Relaxed surfaces of MnFe7 (Im-3m)

Miller indices refer to the conventional cell with roughly a = 5.8 Å. A slab's termination, or an adsorbate's site, needn't be the most stable one. Unless it was free, the lattice is the bulk crystal's, which may come from another functional.

A (110) slab (21 Fe and 3 Mn atoms, net moment 69.1 μB), relaxed in r2SCAN with the first 8 atoms held:
24
Lattice="5.0127 0 0 -1.6709 4.7261 0 0 0 24.5122" pbc="T T F"
Fe 0.835 1.182 11.233
Fe 3.342 1.182 11.233
Fe 0 3.545 11.233
Fe 2.506 3.545 11.233
Mn 0 0 13.279
Fe 2.506 0 13.279
Fe -0.835 2.363 13.279
Fe 1.671 2.363 13.279
Fe 0.752 1.063 7.125
Fe 2.59 3.663 7.125
Fe 3.287 1.22 7.245
Fe 0.055 3.506 7.245
Mn 1.671 2.363 9.1
Fe 0 0 9.197
Fe 2.506 0 9.201
Fe -0.835 2.363 9.201
Fe 3.359 1.169 15.264
Fe -0.017 3.557 15.264
Fe 0.852 1.205 15.396
Fe 2.49 3.521 15.396
Fe 2.506 0 17.183
Fe -0.835 2.363 17.183
Fe 0 0 17.352
Mn 1.671 2.363 17.804

A (100) slab (28 Fe and 4 Mn atoms, net moment 92.9 μB), relaxed in r2SCAN with the first 16 atoms held:
32
Lattice="5.7882 0 0 0 5.7882 0 0 0 24.4094" pbc="T T F"
Fe 1.447 1.447 10.034
Fe 4.341 1.447 10.034
Fe 1.447 4.341 10.034
Fe 4.341 4.341 10.034
Mn 0 0 11.481
Fe 2.894 0 11.481
Fe 0 2.894 11.481
Fe 2.894 2.894 11.481
Fe 1.447 1.447 12.928
Fe 4.341 1.447 12.928
Fe 1.447 4.341 12.928
Fe 4.341 4.341 12.928
Fe 0 0 14.375
Fe 2.894 0 14.375
Fe 0 2.894 14.375
Mn 2.894 2.894 14.375
Fe 1.349 1.349 7.182
Fe 4.439 1.349 7.182
Fe 1.349 4.439 7.182
Fe 4.439 4.439 7.182
Mn 2.894 2.894 8.49
Fe 0 0 8.641
Fe 2.894 0 8.552
Fe 0 2.894 8.552
Fe 1.426 1.426 15.849
Fe 4.362 1.426 15.849
Fe 1.426 4.362 15.849
Fe 4.362 4.362 15.849
Fe 2.894 2.894 17.119
Fe 2.894 0 17.177
Fe 0 2.894 17.177
Mn 0 0 17.487

A (310) slab (42 Fe and 6 Mn atoms, net moment 139.8 μB), relaxed in r2SCAN with the first 16 atoms held:
48
Lattice="5.7882 0 0 -2.8941 9.152 0 0 0 24.3472" pbc="T T F"
Fe 0 1.83 10.801
Mn 2.894 1.83 10.801
Fe -1.447 6.406 10.801
Fe 1.447 6.406 10.801
Fe 1.447 0 11.716
Fe 4.341 0 11.716
Fe 0 4.576 11.716
Fe 2.894 4.576 11.716
Fe 1.447 2.746 12.631
Fe 4.341 2.746 12.631
Fe 0 7.322 12.631
Mn 2.894 7.322 12.631
Fe 0 0.915 13.546
Fe 2.894 0.915 13.546
Fe -1.447 5.491 13.546
Fe 1.447 5.491 13.546
Mn -0.001 0.237 6.925
Fe 1.586 4.566 7.217
Fe 4.2 4.566 7.217
Fe 2.893 0.033 7.348
Fe -1.598 7.356 8.035
Fe 1.596 7.356 8.035
Fe 2.893 2.687 8.084
Fe -0.001 2.824 8.078
Mn -0.001 5.516 8.879
Fe 1.396 0.902 8.967
Fe 4.39 0.902 8.967
Fe 2.893 5.474 9.001
Fe 1.426 3.666 9.89
Fe 4.362 3.666 9.889
Fe -0.001 8.228 9.856
Fe 2.894 8.23 9.934
Mn 0 3.665 14.517
Fe 2.895 3.669 14.455
Fe -1.418 8.267 14.514
Fe 1.42 8.267 14.514
Fe 2.895 6.406 15.307
Fe 1.477 1.807 15.376
Fe 4.313 1.807 15.377
Fe 0.001 6.398 15.388
Fe 1.505 4.599 16.331
Fe 4.286 4.599 16.331
Fe 2.895 9.116 16.336
Mn 2.895 0.002 16.572
Fe 0.001 2.684 17.031
Fe 2.895 2.722 17.095
Fe -1.539 7.116 17.089
Fe 1.541 7.116 17.089

A (211) slab (35 Fe and 5 Mn atoms, net moment 115.8 μB), relaxed in r2SCAN with the first 16 atoms held:
40
Lattice="5.0127 0 0 0 8.1858 0 0 0 24.9136" pbc="T T F"
Fe 0 0 10.685
Fe 2.506 0 10.685
Mn 0 4.093 10.685
Fe 2.506 4.093 10.685
Fe 0.835 2.046 11.866
Fe 3.342 2.046 11.866
Fe 0.835 6.139 11.866
Fe 3.342 6.139 11.866
Mn 1.671 0 13.048
Fe 4.177 0 13.048
Fe 1.671 4.093 13.048
Fe 4.177 4.093 13.048
Fe 0 2.046 14.229
Fe 2.506 2.046 14.229
Fe 0 6.139 14.229
Fe 2.506 6.139 14.229
Fe 2.358 2.278 7.227
Fe 2.358 5.908 7.227
Fe 4.877 1.986 7.252
Fe 4.877 6.199 7.252
Mn 3.337 0 8.082
Fe 0.884 4.093 8.254
Fe 0.836 0 8.377
Fe 3.41 4.093 8.4
Fe 4.147 2.012 9.501
Fe 1.649 2.056 9.51
Fe 1.649 6.13 9.51
Fe 4.147 6.174 9.501
Fe 3.356 0 15.339
Fe 0.864 4.093 15.371
Fe 0.86 0 15.482
Mn 3.378 4.093 15.458
Fe 4.154 1.98 16.64
Fe 1.663 2.081 16.605
Fe 1.663 6.105 16.605
Fe 4.154 6.206 16.64
Fe 2.773 0 17.574
Fe 0.105 4.093 17.607
Fe 2.606 4.093 17.814
Mn 0.273 0 17.985

A (111) slab (49 Fe and 7 Mn atoms, net moment 162.7 μB), relaxed in r2SCAN with the first 24 atoms held:
56
Lattice="8.1858 0 0 4.0929 7.0891 0 0 0 25.1409" pbc="T T F"
Fe 2.046 1.182 10.482
Fe 6.139 1.182 10.482
Fe 4.093 4.726 10.482
Fe 8.186 4.726 10.482
Mn 4.093 2.363 11.317
Fe 8.186 2.363 11.317
Fe 6.139 5.908 11.317
Fe 10.232 5.908 11.317
Fe 0 0 12.153
Fe 4.093 0 12.153
Fe 2.046 3.545 12.153
Fe 6.139 3.545 12.153
Fe 2.046 1.182 12.988
Fe 6.139 1.182 12.988
Fe 4.093 4.726 12.988
Mn 8.186 4.726 12.988
Fe 4.093 2.363 13.824
Fe 8.186 2.363 13.824
Fe 6.139 5.908 13.824
Fe 10.232 5.908 13.824
Mn 0 0 14.659
Fe 4.093 0 14.659
Fe 2.046 3.545 14.659
Fe 6.139 3.545 14.659
Fe 0 0 7.14
Fe 4.093 0.204 7.299
Fe 2.223 3.443 7.299
Fe 5.963 3.443 7.299
Mn 8.186 4.726 7.839
Fe 1.981 1.144 8.094
Fe 6.204 1.144 8.094
Fe 4.093 4.801 8.094
Fe 4.093 2.363 8.681
Fe 8.186 2.38 8.716
Fe 6.154 5.899 8.716
Fe 10.217 5.899 8.716
Mn 0 0 9.623
Fe 6.149 3.55 9.643
Fe 10.222 3.55 9.643
Fe 8.186 7.077 9.643
Fe 2.065 1.192 15.494
Fe 6.12 1.192 15.494
Fe 4.093 4.704 15.494
Fe 8.186 4.726 15.597
Fe 8.186 2.296 16.388
Fe 6.082 5.941 16.388
Fe 10.29 5.941 16.388
Mn 4.093 2.363 16.526
Fe 6.188 3.572 17.023
Fe 10.184 3.572 17.023
Fe 8.186 7.033 17.023
Fe 0 0 17.239
Fe 2.143 1.237 17.841
Fe 6.043 1.237 17.841
Fe 4.093 4.615 17.841
Mn 8.186 4.726 18.198

A (411) slab (56 Fe and 8 Mn atoms, net moment 186 μB), relaxed in r2SCAN with the first 24 atoms held:
64
Lattice="8.1858 0 0 -4.0929 8.6823 0 0 0 24.5122" pbc="T T F"
Fe 0 1.929 10.551
Mn 4.093 1.929 10.551
Fe -2.046 6.271 10.551
Fe 2.046 6.271 10.551
Fe 2.046 3.859 11.233
Fe 6.139 3.859 11.233
Fe 0 8.2 11.233
Fe 4.093 8.2 11.233
Fe 2.046 1.447 11.915
Fe 6.139 1.447 11.915
Mn 0 5.788 11.915
Fe 4.093 5.788 11.915
Fe 0 3.376 12.597
Fe 4.093 3.376 12.597
Fe -2.046 7.718 12.597
Fe 2.046 7.718 12.597
Mn 0 0.965 13.279
Fe 4.093 0.965 13.279
Fe -2.046 5.306 13.279
Fe 2.046 5.306 13.279
Fe 2.046 2.894 13.961
Fe 6.139 2.894 13.961
Fe 0 7.235 13.961
Fe 4.093 7.235 13.961
Fe 4.093 5.232 7.197
Fe 0 5.683 7.228
Fe 2.076 1.124 7.271
Fe 6.11 1.124 7.271
Mn 0 3.017 7.584
Fe 4.093 2.841 7.905
Fe -1.941 7.277 7.852
Fe 1.941 7.277 7.852
Fe 4.093 0.36 8.42
Fe 0 0.551 8.469
Fe -2.051 4.859 8.459
Fe 2.051 4.859 8.459
Mn 4.093 6.774 9.133
Fe 1.996 2.445 9.197
Fe 6.189 2.445 9.197
Fe 0 6.744 9.293
Fe 0 4.326 9.81
Fe 4.093 4.357 9.838
Fe 2.036 0.006 9.863
Fe 6.15 0.006 9.863
Fe 0 4.815 14.608
Fe 2.089 0.47 14.654
Fe 6.097 0.47 14.654
Mn 4.093 4.802 14.718
Fe 0 2.441 15.341
Fe 4.093 2.366 15.282
Fe -2.033 6.742 15.314
Fe 2.033 6.742 15.314
Fe 0 0.049 15.971
Fe -1.966 4.348 16.08
Fe 1.966 4.348 16.08
Mn 4.093 0.015 16.25
Fe 2.069 1.882 16.615
Fe 6.117 1.882 16.615
Fe 0 6.106 16.656
Fe 4.093 6.32 16.657
Fe 4.093 3.68 17.2
Fe -2.243 8.002 17.307
Fe 2.243 8.002 17.307
Mn 0 3.531 17.611

A (321) slab (49 Fe and 7 Mn atoms, net moment 162.4 μB), relaxed in r2SCAN with the first 24 atoms held:
56
Lattice="5.0127 0 0 -1.6709 12.504 0 0 0 24.3353" pbc="T T F"
Fe 0.835 3.126 10.234
Fe 3.342 3.126 10.234
Fe 0 9.378 10.234
Fe 2.506 9.378 10.234
Fe 1.671 0.893 11.007
Fe 4.177 0.893 11.007
Fe 0.835 7.145 11.007
Mn 3.342 7.145 11.007
Fe 1.671 4.912 11.781
Fe 4.177 4.912 11.781
Fe 0.835 11.164 11.781
Fe 3.342 11.164 11.781
Mn 0 2.679 12.554
Fe 2.506 2.679 12.554
Fe -0.835 8.931 12.554
Fe 1.671 8.931 12.554
Fe 0.835 0.447 13.328
Fe 3.342 0.447 13.328
Fe 0 6.699 13.328
Fe 2.506 6.699 13.328
Fe 0.835 4.466 14.101
Fe 3.342 4.466 14.101
Mn 0 10.718 14.101
Fe 2.506 10.718 14.101
Fe 2.503 12.204 7.161
Fe 3.206 5.78 7.284
Fe 0.686 6.005 7.292
Fe -0.041 12.053 7.338
Mn 1.588 3.551 7.627
Fe 0.758 9.72 7.891
Fe 4.095 3.565 8.029
Fe 3.277 9.926 7.96
Fe -0.793 7.649 8.629
Fe 0.061 1.334 8.707
Fe 2.581 1.398 8.695
Fe 1.715 7.61 8.76
Fe 2.449 5.326 9.442
Mn 1.642 11.59 9.406
Fe -0.041 5.382 9.476
Fe -0.857 11.607 9.503
Fe 1.673 2.229 14.767
Fe 0.863 8.46 14.882
Fe 3.365 8.503 14.854
Fe 4.192 2.215 14.962
Fe 2.459 0.061 15.643
Fe 4.164 6.26 15.574
Fe 3.304 12.464 15.647
Mn 1.654 6.176 15.841
Fe 1.644 10.34 16.341
Fe 2.573 3.793 16.375
Fe 0.094 4.047 16.382
Fe -0.874 10.229 16.466
Fe 1.105 1.799 16.972
Fe 0.088 7.967 17.064
Fe 2.61 8.228 17.08
Mn 3.629 1.464 17.425
